Relaxed crystal structures

LiAlAs2O7 (C2), relaxed in HSE06:
{"group": "C2", "cell": {"a": 6.593, "b": 8.019, "c": 4.648, "beta": 104.39}, "sites": [["Li", "2a", 0, 0, 0], ["Al", "2a", 0, 0.3745, 0], ["As", "4c", 0.2145, 0.7164, 0.4057], ["O", "2b", 0, 0.8068, 0.5], ["O", "4c", 0.1053, 0.1973, 0.2716], ["O", "4c", 0.15, 0.53, 0.2624], ["O", "4c", 0.2461, 0.357, 0.8405]]}

Al2TeO6 (P-31m), relaxed in HSE06:
{"group": "P-31m", "cell": {"a": 4.753, "c": 4.231}, "sites": [["Te", "1a", 0, 0, 0], ["Al", "2d", "1/3", "2/3", 0.5], ["O", "6k", 0.3345, 0, 0.2574]]}

InAlTeO6 (P312), relaxed in HSE06:
{"group": "P312", "cell": {"a": 4.983, "c": 4.607}, "sites": [["In", "1a", 0, 0, 0], ["Al", "1d", "1/3", "2/3", 0.5], ["Te", "1f", "2/3", "1/3", 0.5], ["O", "6l", 0.3585, -0.0017, 0.2755]]}

AlGeSbO6 (P312), relaxed in HSE06:
{"group": "P312", "cell": {"a": 4.805, "c": 4.302}, "sites": [["Sb", "1a", 0, 0, 0], ["Al", "1d", "1/3", "2/3", 0.5], ["Ge", "1f", "2/3", "1/3", 0.5], ["O", "6l", 0.3429, 0.0003, 0.2627]]}

AlSnAsO6 (P312), relaxed in r2SCAN:
{"group": "P312", "cell": {"a": 4.814, "c": 4.41}, "sites": [["Sn", "1a", 0, 0, 0], ["Al", "1d", "1/3", "2/3", 0.5], ["As", "1f", "2/3", "1/3", 0.5], ["O", "6l", 0.359, 0.0072, 0.2716]]}

AlSnAsO6 (P312), relaxed in HSE06:
{"group": "P312", "cell": {"a": 4.8, "c": 4.405}, "sites": [["Sn", "1a", 0, 0, 0], ["Al", "1d", "1/3", "2/3", 0.5], ["As", "1f", "2/3", "1/3", 0.5], ["O", "6l", 0.3591, 0.0084, 0.2724]]}

AlSnSbO6 (P312), relaxed in HSE06:
{"group": "P312", "cell": {"a": 4.982, "c": 4.437}, "sites": [["Sn", "1a", 0, 0, 0], ["Al", "1d", "1/3", "2/3", 0.5], ["Sb", "1f", "2/3", "1/3", 0.5], ["O", "6l", 0.3411, -0.0096, 0.265]]}

AlSnSbO6 (P312), relaxed in HSE06:
{"group": "P312", "cell": {"a": 4.992, "c": 4.351}, "sites": [["Sb", "1a", 0, 0, 0], ["Al", "1d", "1/3", "2/3", 0.5], ["Sn", "1f", "2/3", "1/3", 0.5], ["O", "6l", 0.3232, -0.0186, 0.2561]]}

GaAlTeO6 (P312), relaxed in r2SCAN:
{"group": "P312", "cell": {"a": 4.899, "c": 4.313}, "sites": [["Ga", "1a", 0, 0, 0], ["Al", "1d", "1/3", "2/3", 0.5], ["Te", "1f", "2/3", "1/3", 0.5], ["O", "6l", 0.3424, -0.0041, 0.2611]]}

AlAsO4 (I-4), relaxed in HSE06:
{"group": "I-4", "cell": {"a": 5.158, "c": 7.592}, "sites": [["As", "2a", 0, 0, 0], ["Al", "2c", 0, 0.5, 0.25], ["O", "8g", 0.1144, 0.2416, 0.1236]]}

InAlTeO6 (R3), relaxed in HSE06:
{"group": "R3", "cell": {"a": 5.02, "c": 14.643}, "sites": [["In", "3a", 0, 0, 0.147], ["Al", "3a", 0, 0, 0.3416], ["Te", "3a", 0, 0, 0.6585], ["O", "9b", 0.366, 0.0082, 0.0709], ["O", "9b", 0.6065, -0.0167, 0.9263]]}

InAlTeO6 (P312), relaxed in HSE06:
{"group": "P312", "cell": {"a": 5.01, "c": 4.333}, "sites": [["Te", "1a", 0, 0, 0], ["Al", "1d", "1/3", "2/3", 0.5], ["In", "1f", "2/3", "1/3", 0.5], ["O", "6l", 0.3053, -0.0284, 0.2484]]}
